Relaxed crystal structures

LaY2Ga4 (Immm), relaxed in r2SCAN:
{"group": "Immm", "cell": {"a": 4.167, "b": 4.404, "c": 18.269}, "sites": [["La", "2a", 0, 0, 0], ["Y", "4j", 0.5, 0, 0.1844], ["Ga", "4i", 0, 0, 0.4313], ["Ga", "4j", 0.5, 0, 0.3519]]}

LaSc2Si4 (Immm), relaxed in r2SCAN:
{"group": "Immm", "cell": {"a": 3.835, "b": 4.221, "c": 16.988}, "sites": [["La", "2a", 0, 0, 0], ["Sc", "4j", 0.5, 0, 0.1833], ["Si", "4i", 0, 0, 0.4286], ["Si", "4j", 0.5, 0, 0.3438]]}

Ca2LaGe4 (Immm), relaxed in r2SCAN:
{"group": "Immm", "cell": {"a": 4.041, "b": 4.512, "c": 18.556}, "sites": [["Ca", "4i", 0, 0, 0.1825], ["La", "2b", 0, 0.5, 0.5], ["Ge", "4i", 0, 0, 0.3481], ["Ge", "4j", 0.5, 0, 0.4307]]}

LaY2Ge4 (Immm), relaxed in r2SCAN:
{"group": "Immm", "cell": {"a": 4.049, "b": 4.374, "c": 18.307}, "sites": [["La", "2a", 0, 0, 0], ["Y", "4j", 0.5, 0, 0.1818], ["Ge", "4i", 0, 0, 0.4313], ["Ge", "4j", 0.5, 0, 0.3413]]}

NdMg2Ga4 (Immm), relaxed in r2SCAN:
{"group": "Immm", "cell": {"a": 4.166, "b": 4.227, "c": 16.828}, "sites": [["Nd", "2a", 0, 0, 0], ["Mg", "4j", 0.5, 0, 0.186], ["Ga", "4i", 0, 0, 0.427], ["Ga", "4j", 0.5, 0, 0.3471]]}

LaHo2Si4 (Immm), relaxed in r2SCAN:
{"group": "Immm", "cell": {"a": 3.898, "b": 4.362, "c": 17.515}, "sites": [["La", "2a", 0, 0, 0], ["Ho", "4j", 0.5, 0, 0.183], ["Si", "4i", 0, 0, 0.4317], ["Si", "4j", 0.5, 0, 0.3492]]}

Na2LaGe4 (Immm), relaxed in r2SCAN:
{"group": "Immm", "cell": {"a": 4.031, "b": 4.543, "c": 18.413}, "sites": [["La", "2a", 0, 0, 0], ["Na", "4j", 0.5, 0, 0.1877], ["Ge", "4i", 0, 0, 0.4321], ["Ge", "4j", 0.5, 0, 0.3548]]}
